Relaxed structures from a DFT study of an O vacancy holding one H in amorphous In-Ga-Zn oxide (In:Ga:Zn = 3:2:1)

They can include metastable forms and reference structures, such as a clean host or a free molecule. Learned potentials proposed many of the starting structures, and made any amorphous part.

A periodic cell (Ga24HIn36O101Zn12, charge +1), relaxed in r2SCAN:
174
Lattice="12.9798 0 0 0 12.9798 0 0 0 12.9798" pbc="T T T"
O 2.345 3.306 0.065
O 1.855 6.714 0.139
O 3.6 11.274 0.119
O 4.496 4.958 0.319
In 8.222 7.579 0.525
Ga 10.014 1.095 0.571
In 8.087 3.314 0.551
O 0.452 9.229 0.565
In 4.526 2.897 0.745
In 10.936 5.058 0.703
O 8.176 1.14 0.854
O 4.28 8.588 0.878
Zn 3.914 0.002 1.007
O 8.907 5.445 1.105
O 10.193 2.864 1.237
Ga 0.92 3.751 1.156
O 12.047 6.822 1.214
O 11.136 12.796 1.219
In 9.885 10.835 1.31
In 0.206 0.418 1.543
Ga 5.721 5.761 1.534
Zn 2.88 7.465 1.608
Ga 4.686 10.194 1.632
H 5.644 11.499 1.557
O 9.369 8.709 1.863
O 0.783 11.424 1.861
O 5.226 1.056 2.095
O 0.094 2.38 2.08
O 6.736 4.099 2.08
O 2.373 0.463 2.154
In 7.128 0.193 2.43
O 1.563 4.871 2.526
O 4.271 6.305 2.638
O 6.938 6.813 2.632
In 0.043 9.486 2.639
O 8.391 11.549 2.608
O 4.069 3.413 2.758
O 11.47 4.813 2.893
O 3.276 10.545 2.903
O 11.153 10.456 2.91
In 0.054 6.28 3.046
O 1.554 7.891 2.98
In 11.321 2.777 3.165
In 8.243 5.24 3.244
O 5.77 9.616 3.216
Ga 3.229 4.944 3.361
Ga 1.805 11.89 3.446
Ga 10.09 8.216 3.533
In 3.421 1.593 3.56
Zn 6.152 2.968 3.647
O 10.398 0.934 3.814
O 0.161 0.077 3.929
O 11.924 8.006 3.868
In 5.614 7.645 3.974
O 7.488 1.472 4.128
In 7.604 10.255 4.055
In 11.285 12.028 4.201
O 9.506 6.554 4.281
In 4.598 11.282 4.336
O 9.36 3.679 4.386
O 0.958 10.448 4.361
O 6.466 12.015 4.56
In 2.437 9.018 4.657
O 3.064 12.739 4.658
Ga 9.148 1.83 4.79
O 9.173 9.215 4.815
O 6.669 4.448 4.925
Zn 10.908 5.23 4.857
O 3.861 7.563 4.939
O 4.947 1.935 4.972
O 1.963 2.381 4.987
Ga 0.442 1.37 5.21
O 3.215 4.842 5.213
O 12.907 5.642 5.18
O 12.164 2.712 5.285
Zn 12.634 7.571 5.734
O 6.567 8.513 5.669
O 3.89 10.199 5.885
In 6.379 0.599 6.004
In 1.209 4.164 6.021
Zn 8.438 7.842 6.106
In 5.016 3.719 6.212
O 11.13 11.482 6.179
O 1.448 8.018 6.258
Zn 3.028 1.074 6.355
In 8.279 4.194 6.402
O 9.442 1.897 6.608
In 3.382 6.591 6.658
O 1.017 0.599 6.847
O 10.435 4.76 6.783
O 11.065 7.77 6.848
O 6.702 2.432 6.96
O 7.911 6.182 6.959
O 4.528 0.004 7.213
O 7.851 12.535 7.203
Ga 5.77 8.728 7.327
O 3.626 2.696 7.406
In 11.265 2.864 7.404
Ga 4.24 11.165 7.41
In 12.559 12.198 7.542
In 10.641 9.754 7.593
O 5.028 5.314 7.653
O 2.042 5.379 7.657
Zn 1.502 9.29 7.652
O 8.566 9.295 7.666
O 0.37 3.143 7.796
O 4.033 8.207 7.836
Ga 9.499 0.298 7.887
Ga 10.816 6.25 7.866
O 5.921 10.507 7.873
O 12.745 10.196 8.143
O 11.337 0.83 8.19
O 2.673 10.735 8.269
Ga 7.803 10.962 8.252
Ga 6.681 5.915 8.367
O 7.913 4.033 8.542
Ga 7.218 2.323 8.737
O 6.483 7.764 8.735
O 9.767 11.541 8.675
Ga 0.865 1.678 8.804
Zn 4.279 1.084 8.926
In 3.042 4.005 8.946
O 12.157 5.786 9.008
Zn 0.962 6.37 9.038
O 9.623 6.649 9.239
O 8.663 1.265 9.293
O 1.519 8.177 9.337
O 0.703 12.794 9.366
O 10.706 3.374 9.534
O 2.569 1.922 9.58
In 8.255 8.299 9.683
O 10.691 9.027 9.738
Ga 2.15 11.694 9.726
O 5.86 1.724 9.752
In 3.539 8.389 9.851
O 7.824 10.361 10.098
In 9.046 4.858 10.214
O 7.126 5.784 10.233
In 12.807 9.498 10.23
O 3.721 12.462 10.226
O 1.453 4.914 10.351
Ga 9.752 2.095 10.513
O 0.15 2.136 10.583
Zn 10.016 10.827 10.598
O 4.073 4.179 10.685
In 12.397 4.268 10.66
Ga 10.712 7.292 10.814
O 1.662 10.408 10.937
O 4.728 9.615 11.013
In 12.333 0.168 11.102
O 11.867 11.171 11.147
O 4.252 6.988 11.24
O 12.453 7.716 11.305
O 8.754 3.266 11.522
In 5.768 5.005 11.514
O 10.71 5.483 11.501
Ga 4.561 11.391 11.467
Zn 5.947 1.218 11.602
In 2.173 1.754 11.636
O 9.098 7.832 11.61
O 10.535 1.011 11.734
In 2.79 5.337 11.946
Ga 7.41 10.761 11.891
O 6.189 12.174 11.854
Ga 5.282 8.21 12.324
O 9.142 11.108 12.402
O 0.986 0.133 12.492
O 4.065 1.242 12.455
O 6.251 3.028 12.468
O 6.823 9.248 12.783
O 12.701 4.267 12.851
O 6.399 6.634 12.948
In 1.502 10.919 12.94
Ga 0.212 7.506 12.962

A periodic cell (Ga24HIn36O101Zn12, charge +1), relaxed in HSE06:
174
Lattice="12.9798 0 0 0 12.9798 0 0 0 12.9798" pbc="T T T"
O 2.333 3.318 0.052
O 1.854 6.725 0.116
O 3.585 11.283 0.122
O 4.498 4.959 0.318
In 8.089 3.326 0.542
In 8.231 7.581 0.491
Ga 10.025 1.118 0.559
O 0.455 9.237 0.581
In 4.526 2.907 0.746
In 10.938 5.056 0.706
O 8.189 1.162 0.847
O 4.278 8.593 0.885
Zn 3.908 0.009 1.013
O 8.912 5.45 1.103
O 10.191 2.875 1.24
Ga 0.911 3.752 1.152
O 12.06 6.804 1.206
O 11.139 12.815 1.202
In 9.88 10.852 1.307
In 0.207 0.416 1.547
Ga 5.721 5.759 1.55
H 5.648 11.473 1.543
Zn 2.872 7.454 1.609
Ga 4.674 10.189 1.65
O 9.369 8.706 1.835
O 0.788 11.435 1.859
O 5.239 1.051 2.094
O 0.088 2.372 2.064
O 6.748 4.094 2.085
O 2.376 0.47 2.17
In 7.139 0.223 2.408
O 1.56 4.875 2.515
O 4.257 6.292 2.638
In 0.034 9.496 2.643
O 8.353 11.556 2.56
O 4.056 3.4 2.749
O 6.912 6.786 2.681
O 11.494 4.797 2.882
O 11.154 10.494 2.895
O 3.284 10.56 2.914
In 0.054 6.282 3.039
O 1.54 7.896 2.982
In 11.328 2.768 3.157
In 8.245 5.234 3.237
O 5.761 9.603 3.238
Ga 3.223 4.931 3.36
Ga 1.815 11.894 3.444
Ga 10.068 8.192 3.508
In 3.428 1.591 3.569
Zn 6.17 2.96 3.66
O 10.411 0.93 3.824
O 11.906 8.012 3.845
O 0.171 0.082 3.936
In 5.596 7.642 3.998
In 7.593 10.273 4.001
O 7.5 1.449 4.128
O 9.521 6.529 4.248
In 11.315 12.033 4.211
O 0.964 10.447 4.34
O 9.363 3.675 4.375
In 4.591 11.27 4.358
O 6.455 11.994 4.58
In 2.415 9.008 4.672
O 3.073 12.741 4.655
Ga 9.155 1.832 4.785
Zn 10.919 5.212 4.844
O 9.112 9.19 4.76
O 3.836 7.557 4.939
O 4.951 1.934 4.975
O 1.968 2.383 4.998
O 6.69 4.414 4.951
Ga 0.448 1.375 5.217
O 3.219 4.833 5.211
O 12.922 5.641 5.168
O 12.162 2.704 5.275
Zn 12.627 7.574 5.717
O 6.526 8.455 5.707
O 3.858 10.203 5.893
In 6.375 0.588 6.002
In 1.226 4.175 6.019
Zn 8.408 7.857 6.109
In 5.034 3.7 6.23
O 11.171 11.454 6.169
O 1.431 8.039 6.269
Zn 3.029 1.072 6.36
In 8.299 4.195 6.402
O 9.437 1.914 6.601
In 3.419 6.577 6.662
O 1.01 0.592 6.845
O 10.457 4.759 6.781
O 11.077 7.777 6.861
O 6.687 2.4 6.972
O 7.946 6.173 6.966
O 7.848 12.544 7.205
O 4.522 12.97 7.218
O 3.638 2.698 7.427
In 11.271 2.864 7.391
Ga 5.777 8.711 7.368
Ga 4.236 11.153 7.419
In 12.554 12.205 7.548
O 5.065 5.327 7.613
O 8.583 9.312 7.649
In 10.655 9.758 7.601
O 2.065 5.379 7.657
Zn 1.492 9.286 7.683
O 0.376 3.133 7.776
Ga 9.492 0.31 7.885
Ga 10.821 6.252 7.866
O 4.051 8.173 7.868
O 5.921 10.497 7.872
O 11.33 0.836 8.152
O 12.741 10.214 8.17
Ga 7.808 10.967 8.238
O 2.686 10.721 8.299
Ga 6.706 5.912 8.361
O 7.936 4.014 8.523
Ga 7.223 2.316 8.735
O 9.769 11.55 8.652
Ga 0.862 1.685 8.813
O 6.532 7.756 8.754
Zn 4.285 1.085 8.931
In 3.021 3.993 8.956
O 12.155 5.806 9.024
Zn 0.968 6.368 9.039
O 9.627 6.639 9.239
O 8.672 1.27 9.296
O 1.524 8.177 9.366
O 0.699 12.806 9.365
O 10.718 3.376 9.531
O 2.562 1.929 9.596
In 8.302 8.324 9.665
O 10.674 9.03 9.73
Ga 2.14 11.697 9.732
O 5.869 1.721 9.756
In 3.534 8.377 9.865
O 7.835 10.373 10.086
In 9.046 4.853 10.205
O 7.116 5.722 10.223
In 12.783 9.52 10.244
O 3.703 12.466 10.243
O 1.446 4.909 10.356
Ga 9.76 2.105 10.508
O 0.148 2.138 10.581
Zn 10.001 10.85 10.587
O 4.067 4.223 10.667
In 12.393 4.272 10.665
Ga 10.716 7.276 10.808
O 4.693 9.616 11.023
O 1.616 10.44 10.952
In 12.343 0.177 11.115
O 11.845 11.199 11.123
O 4.258 6.995 11.253
O 12.43 7.755 11.323
O 8.764 3.273 11.52
In 5.758 5.015 11.523
O 10.711 5.477 11.499
Ga 4.546 11.391 11.475
Zn 5.936 1.224 11.605
In 2.167 1.758 11.645
O 9.099 7.818 11.589
O 10.548 1.027 11.725
In 2.787 5.336 11.946
Ga 7.404 10.758 11.88
O 6.178 12.162 11.852
Ga 5.276 8.214 12.333
O 9.131 11.097 12.407
O 0.982 0.15 12.499
O 4.056 1.263 12.469
O 6.25 3.043 12.477
O 6.829 9.231 12.748
O 12.686 4.256 12.849
O 6.402 6.633 12.971
Ga 0.212 7.521 12.965
In 1.505 10.921 12.953

A periodic cell (Ga24HIn36O101Zn12, charge -1), relaxed in r2SCAN:
174
Lattice="12.9798 0 0 0 12.9798 0 0 0 12.9798" pbc="T T T"
O 2.349 3.305 0.035
O 1.844 6.701 0.114
O 3.574 11.272 0.086
O 4.49 4.943 0.27
In 8.083 3.333 0.501
In 8.19 7.592 0.541
Ga 10.029 1.113 0.567
O 0.447 9.208 0.571
In 4.522 2.885 0.739
In 10.921 5.046 0.715
O 8.184 1.182 0.792
O 4.252 8.586 0.798
Zn 3.913 12.955 1.001
Ga 0.944 3.757 1.143
O 8.881 5.416 1.087
O 11.184 12.811 1.141
O 10.213 2.888 1.2
O 12.034 6.798 1.22
In 9.921 10.814 1.26
Ga 5.701 5.775 1.495
H 5.563 11.519 1.52
In 0.234 0.386 1.603
Zn 2.882 7.459 1.584
Ga 4.698 10.142 1.646
O 9.485 8.657 1.765
O 0.821 11.397 1.876
O 6.706 4.091 2.046
O 5.228 1.085 2.058
O 0.143 2.374 2.061
O 2.399 0.44 2.18
In 7.114 0.209 2.341
O 8.338 11.564 2.399
O 1.555 4.871 2.528
O 4.256 6.297 2.588
O 6.929 6.815 2.584
O 4.028 3.391 2.739
In 0.027 9.499 2.655
O 11.468 4.802 2.896
O 1.538 7.879 2.947
O 3.27 10.508 2.91
O 11.16 10.488 2.885
In 0.049 6.287 3.046
In 11.386 2.784 3.148
In 8.206 5.22 3.225
O 5.74 9.613 3.154
Ga 3.239 4.945 3.343
Ga 10.039 8.182 3.497
Ga 1.885 11.839 3.468
In 3.459 1.551 3.587
Zn 6.185 2.974 3.633
O 10.451 1.024 3.723
O 11.892 8.001 3.863
O 0.164 0.05 3.952
In 5.691 7.739 3.98
O 7.523 1.485 4.064
O 9.509 6.493 4.216
In 4.758 11.117 4.312
In 11.233 12.058 4.256
O 0.982 10.423 4.373
O 9.342 3.66 4.496
In 8.463 11.078 4.474
In 2.456 8.989 4.615
O 6.524 12.06 4.617
O 3.19 12.67 4.654
Ga 9.177 1.782 4.793
Zn 10.905 5.229 4.848
O 9.064 9.105 4.765
O 6.677 4.499 4.896
O 3.864 7.517 4.868
O 4.987 2.002 4.961
O 2 2.302 5.035
O 3.204 4.808 5.194
O 12.899 5.648 5.167
Ga 0.461 1.297 5.269
O 12.267 2.735 5.326
Zn 12.622 7.589 5.714
O 6.425 8.317 5.841
O 3.913 10.137 5.886
In 6.335 0.624 5.988
In 1.194 4.142 5.979
Zn 8.333 7.93 6.12
In 5.031 3.75 6.216
O 1.452 8.001 6.228
O 11.295 11.373 6.215
Zn 2.996 1.069 6.411
In 8.279 4.285 6.369
O 9.671 1.622 6.587
In 3.398 6.587 6.618
O 10.461 4.766 6.783
O 1.036 0.529 6.898
O 6.805 2.419 6.908
O 11.084 7.783 6.874
O 8.027 6.244 7.037
O 4.526 0.024 7.216
O 7.829 12.478 7.306
In 11.328 2.915 7.404
Ga 5.615 8.689 7.413
Ga 4.145 11.206 7.35
O 3.713 2.692 7.457
O 5.123 5.419 7.518
O 2.049 5.388 7.617
Zn 1.483 9.253 7.637
In 10.683 9.767 7.601
O 8.578 9.435 7.662
In 12.509 12.162 7.7
O 0.486 3.204 7.843
Ga 9.506 0.229 7.886
Ga 10.789 6.267 7.87
O 3.931 8.145 7.939
O 5.768 10.481 7.927
O 12.776 10.127 8.223
O 2.615 10.747 8.231
Ga 7.551 10.921 8.237
Ga 6.688 6.029 8.341
O 11.715 1.059 8.366
O 8.05 3.964 8.481
Ga 7.282 2.301 8.703
O 10.282 11.723 8.71
Ga 0.646 1.607 8.833
O 6.523 7.846 8.807
Zn 4.262 1.13 8.938
In 2.803 3.895 8.936
O 12.122 5.788 9.017
Zn 0.929 6.339 8.961
O 8.734 1.238 9.267
O 9.621 6.67 9.268
O 1.442 8.134 9.339
O 2.467 1.829 9.545
O 10.731 3.407 9.544
O 0.688 12.702 9.5
O 5.914 1.69 9.707
In 8.34 8.401 9.678
Ga 2.169 11.656 9.747
O 10.627 9.065 9.76
In 3.4 8.433 9.947
O 7.883 10.493 10.047
In 9.037 4.846 10.182
O 7.082 5.679 10.157
O 3.751 12.433 10.197
O 1.399 4.924 10.344
In 12.82 9.461 10.261
Ga 9.804 2.093 10.486
O 4.001 4.163 10.597
Zn 10.114 10.899 10.599
O 0.142 2.133 10.69
In 12.38 4.269 10.695
Ga 10.68 7.271 10.853
O 1.766 10.294 10.932
O 4.755 9.611 10.974
In 12.34 0.126 11.209
O 4.219 6.981 11.223
O 12.409 7.7 11.33
O 11.964 11.09 11.322
In 5.708 4.969 11.447
O 8.741 3.238 11.469
O 10.675 5.465 11.523
Ga 4.566 11.378 11.47
Zn 5.946 1.219 11.575
In 2.16 1.727 11.623
O 9.065 7.824 11.614
O 10.522 0.983 11.714
O 6.193 12.181 11.845
In 2.774 5.325 11.912
Ga 7.437 10.794 11.875
Ga 5.292 8.204 12.276
O 9.177 11.118 12.345
O 4.063 1.231 12.435
O 6.234 3.028 12.427
O 1.025 0.103 12.534
O 6.837 9.257 12.717
O 12.708 4.298 12.865
O 6.389 6.63 12.896
In 1.485 10.892 12.929
Ga 0.197 7.49 12.978

A periodic cell (Ga24HIn36O101Zn12, charge -1), relaxed in HSE06:
174
Lattice="12.9798 0 0 0 12.9798 0 0 0 12.9798" pbc="T T T"
O 2.342 3.317 0.018
Ga 0.201 7.503 0.002
O 1.844 6.704 0.09
O 3.563 11.284 0.084
O 4.498 4.937 0.265
Ga 10.046 1.141 0.548
In 8.088 3.348 0.489
In 8.2 7.592 0.504
O 0.46 9.214 0.586
In 4.527 2.889 0.738
In 10.92 5.047 0.711
O 8.204 1.207 0.782
O 4.248 8.588 0.805
Zn 3.913 12.958 1.013
Ga 0.938 3.754 1.131
O 8.884 5.42 1.086
O 11.179 12.834 1.131
O 10.214 2.908 1.188
O 12.049 6.778 1.21
In 9.889 10.825 1.274
Ga 5.696 5.77 1.51
H 5.553 11.502 1.51
In 0.22 0.375 1.619
Zn 2.871 7.447 1.582
O 9.469 8.65 1.748
Ga 4.687 10.135 1.664
O 0.828 11.404 1.875
O 0.143 2.365 2.041
O 5.251 1.082 2.055
O 6.722 4.084 2.054
O 2.399 0.441 2.196
In 7.139 0.237 2.311
O 8.279 11.552 2.374
O 1.542 4.87 2.515
O 4.232 6.275 2.58
O 6.897 6.787 2.629
O 4.007 3.372 2.723
In 0.019 9.509 2.658
O 11.474 4.792 2.894
O 3.275 10.52 2.917
O 11.169 10.515 2.853
In 0.043 6.288 3.04
O 1.523 7.877 2.951
In 11.404 2.785 3.13
In 8.202 5.222 3.222
O 5.714 9.602 3.17
Ga 3.223 4.924 3.335
Ga 10.014 8.176 3.485
Ga 1.89 11.838 3.469
In 3.458 1.548 3.595
Zn 6.209 2.957 3.646
O 10.47 1.058 3.721
O 11.873 8.005 3.841
O 0.139 0.04 3.961
In 5.681 7.743 3.997
O 7.534 1.457 4.062
O 9.514 6.478 4.194
In 4.756 11.112 4.32
In 11.194 12.051 4.282
O 0.995 10.412 4.352
O 9.321 3.662 4.52
In 8.487 11.118 4.465
In 2.446 8.981 4.624
O 9.011 9.105 4.715
O 6.517 12.02 4.689
O 3.194 12.671 4.651
Ga 9.185 1.779 4.791
Zn 10.908 5.217 4.844
O 6.676 4.472 4.915
O 3.852 7.514 4.869
O 4.989 1.996 4.959
O 1.996 2.298 5.032
O 3.194 4.798 5.187
O 12.909 5.648 5.155
Ga 0.459 1.292 5.266
O 12.277 2.739 5.327
Zn 12.619 7.596 5.692
O 6.403 8.278 5.86
O 3.894 10.145 5.883
In 6.316 0.61 5.997
In 1.198 4.141 5.977
Zn 8.323 7.955 6.117
In 5.039 3.731 6.223
O 1.442 8.02 6.237
O 11.395 11.313 6.217
Zn 2.984 1.063 6.415
In 8.286 4.301 6.364
O 9.688 1.602 6.582
In 3.417 6.572 6.611
O 10.484 4.766 6.791
O 1.03 0.528 6.893
O 6.794 2.391 6.913
O 11.1 7.791 6.884
O 8.036 6.246 7.03
O 4.51 0.009 7.225
O 7.796 12.489 7.343
In 11.338 2.909 7.393
Ga 5.629 8.672 7.436
Ga 4.143 11.189 7.355
O 3.714 2.694 7.462
O 5.144 5.415 7.493
O 2.068 5.387 7.617
In 10.707 9.776 7.604
Zn 1.468 9.249 7.667
O 8.596 9.45 7.651
In 12.503 12.176 7.719
O 0.491 3.212 7.831
Ga 9.47 0.232 7.881
Ga 10.808 6.271 7.872
O 3.955 8.107 7.949
O 5.768 10.464 7.927
Ga 7.548 10.914 8.234
Ga 6.701 6.025 8.333
O 12.784 10.145 8.271
O 2.64 10.718 8.267
O 11.746 1.081 8.37
O 8.066 3.951 8.455
Ga 7.281 2.3 8.698
O 10.284 11.744 8.677
Ga 0.648 1.622 8.838
O 6.561 7.839 8.816
Zn 4.262 1.127 8.942
In 2.808 3.896 8.938
O 12.126 5.827 9.048
Zn 0.947 6.337 8.97
O 8.741 1.256 9.266
O 9.624 6.659 9.26
O 1.463 8.135 9.372
O 10.745 3.417 9.541
O 0.7 12.718 9.498
O 2.469 1.849 9.56
O 5.917 1.696 9.707
In 8.377 8.411 9.661
O 10.612 9.069 9.745
Ga 2.163 11.653 9.754
In 3.421 8.409 9.939
O 7.895 10.493 10.04
O 7.074 5.628 10.139
In 9.041 4.841 10.163
O 3.735 12.437 10.213
O 1.4 4.915 10.348
In 12.811 9.483 10.284
Ga 9.815 2.108 10.479
O 4.006 4.208 10.578
Zn 10.099 10.909 10.589
O 0.148 2.139 10.693
In 12.384 4.273 10.699
Ga 10.689 7.253 10.839
O 4.721 9.609 10.984
O 1.722 10.33 10.957
In 12.353 0.139 11.209
O 4.233 6.984 11.232
O 12.388 7.741 11.349
O 11.936 11.122 11.289
O 8.752 3.251 11.462
In 5.707 4.979 11.454
O 10.678 5.461 11.517
Ga 4.552 11.377 11.475
Zn 5.933 1.224 11.573
In 2.152 1.728 11.631
O 9.069 7.807 11.59
O 10.54 1.002 11.701
O 6.185 12.167 11.838
In 2.777 5.321 11.91
Ga 7.431 10.788 11.867
Ga 5.285 8.207 12.287
O 4.054 1.248 12.449
O 6.238 3.039 12.433
O 9.165 11.102 12.354
O 1.014 0.118 12.545
O 6.841 9.239 12.684
O 12.694 4.287 12.861
O 6.393 6.629 12.92
In 1.493 10.901 12.948

A periodic cell (Ga24HIn36O101Zn12, charge +1), relaxed in r2SCAN:
174
Lattice="12.9798 0 0 0 12.9798 0 0 0 12.9798" pbc="T T T"
O 2.363 3.284 0.053
O 1.893 6.746 0.117
O 3.515 11.291 0.1
O 4.515 4.944 0.331
In 8.098 3.278 0.543
In 8.296 7.513 0.5
Ga 10.022 1.058 0.551
O 0.432 9.228 0.578
In 4.539 2.881 0.742
In 10.97 5.024 0.68
O 8.182 1.094 0.826
O 4.277 8.616 0.898
Zn 3.926 0.016 1.045
Ga 0.927 3.717 1.138
O 8.945 5.423 1.081
O 10.188 2.836 1.22
O 12.086 6.771 1.201
O 11.124 12.765 1.231
In 9.848 10.801 1.359
In 0.187 0.425 1.515
Ga 5.753 5.721 1.548
Zn 2.883 7.479 1.624
Ga 4.419 10.319 1.557
O 9.384 8.661 1.874
O 0.762 11.43 1.874
O 2.346 0.488 2.127
O 5.266 1.091 2.089
O 0.063 2.379 2.074
O 6.775 4.068 2.084
H 6.615 9.3 2.144
In 7.153 0.173 2.437
O 1.585 4.87 2.469
O 4.308 6.324 2.633
O 6.989 6.743 2.641
In 0.052 9.461 2.663
O 8.368 11.498 2.703
O 4.096 3.437 2.765
O 11.448 4.793 2.907
O 11.145 10.417 2.932
O 1.562 7.859 3.008
O 6.155 9.453 2.992
O 3.144 10.387 2.958
In 0.067 6.238 3.058
In 11.275 2.745 3.159
In 8.319 5.201 3.213
Ga 3.233 4.975 3.327
In 3.309 1.665 3.542
Ga 1.656 11.905 3.519
Zn 6.11 2.934 3.638
Ga 10.112 8.209 3.553
O 10.298 0.894 3.773
O 0.089 0.09 3.939
O 11.942 7.961 3.868
In 5.702 7.572 3.996
In 4.542 11.541 4.067
O 7.436 1.444 4.169
In 11.223 12.016 4.201
O 9.51 6.544 4.319
In 7.661 10.305 4.342
O 9.328 3.66 4.385
O 0.885 10.436 4.419
In 2.495 9.073 4.639
O 2.938 12.798 4.645
O 6.438 11.953 4.693
Ga 9.115 1.812 4.806
O 1.829 2.474 4.85
O 6.619 4.4 4.944
Zn 10.947 5.205 4.882
O 9.284 9.206 4.897
O 4.847 1.895 4.995
O 3.97 7.649 4.962
Ga 0.379 1.418 5.196
O 3.238 4.939 5.173
O 12.954 5.593 5.204
O 11.986 2.619 5.28
O 6.644 8.597 5.63
Zn 12.688 7.538 5.726
O 4.005 10.345 5.67
In 6.354 0.602 6.04
In 1.357 4.168 6.11
Zn 8.509 7.782 6.099
In 4.962 3.737 6.185
O 1.508 8.033 6.224
O 11.089 11.506 6.199
Zn 3.035 1.119 6.34
In 8.254 4.178 6.399
O 9.352 1.937 6.63
In 3.374 6.66 6.637
O 1.013 0.659 6.822
O 10.421 4.767 6.792
O 7.84 6.168 6.927
O 11.118 7.765 6.854
O 6.567 2.423 7.026
O 4.496 0.052 7.246
O 3.276 2.928 7.172
O 7.859 12.521 7.218
Ga 5.834 8.76 7.306
Ga 4.26 11.177 7.268
In 11.239 2.85 7.387
In 12.577 12.213 7.505
Zn 1.516 9.298 7.631
In 10.643 9.753 7.583
O 4.991 5.278 7.72
O 2.074 5.474 7.703
O 8.563 9.283 7.685
O 0.333 3.168 7.778
O 4.068 8.291 7.782
Ga 9.486 0.279 7.909
Ga 10.858 6.245 7.863
O 5.924 10.535 7.86
O 12.757 10.207 8.12
O 2.671 10.798 8.132
O 11.307 0.811 8.172
Ga 7.81 10.957 8.297
Ga 6.663 5.892 8.377
O 7.889 4.031 8.543
Ga 0.949 1.707 8.732
O 6.466 7.755 8.724
O 9.746 11.523 8.726
Ga 7.199 2.319 8.762
In 3.127 4.061 8.937
Zn 4.333 0.907 9.044
O 12.174 5.825 9.047
Zn 0.987 6.402 9.088
O 9.63 6.642 9.21
O 8.652 1.264 9.305
O 1.592 8.204 9.323
O 0.741 12.81 9.315
O 2.663 1.921 9.512
O 10.714 3.368 9.525
In 8.252 8.269 9.681
O 10.725 9.023 9.732
Ga 2.16 11.659 9.652
O 5.87 1.686 9.803
In 3.637 8.345 9.823
O 7.791 10.318 10.13
In 9.064 4.855 10.2
O 7.149 5.802 10.239
In 12.834 9.49 10.201
O 3.714 12.403 10.247
O 1.488 4.913 10.354
O 0.222 2.143 10.524
Ga 9.757 2.093 10.509
In 12.428 4.254 10.631
Zn 10.056 10.803 10.632
O 4.1 4.158 10.708
Ga 10.753 7.276 10.779
O 1.676 10.413 10.899
In 12.357 0.189 11.023
O 4.766 9.585 11.048
O 4.307 6.965 11.25
O 11.922 11.176 11.156
O 12.489 7.714 11.293
O 8.762 3.267 11.514
In 5.789 5.012 11.524
O 10.733 5.474 11.484
Ga 4.561 11.355 11.489
In 2.21 1.75 11.589
O 9.135 7.821 11.59
O 10.568 1.01 11.714
Zn 5.985 1.186 11.659
Ga 7.423 10.724 11.926
O 6.18 12.13 11.93
In 2.806 5.323 11.963
Ga 5.306 8.2 12.376
O 9.159 11.083 12.423
O 0.966 0.152 12.464
O 4.075 1.212 12.454
O 6.265 3.019 12.467
O 12.715 4.216 12.819
O 6.86 9.231 12.88
In 1.372 10.952 12.885
O 6.424 6.623 12.969
Ga 0.232 7.503 12.959
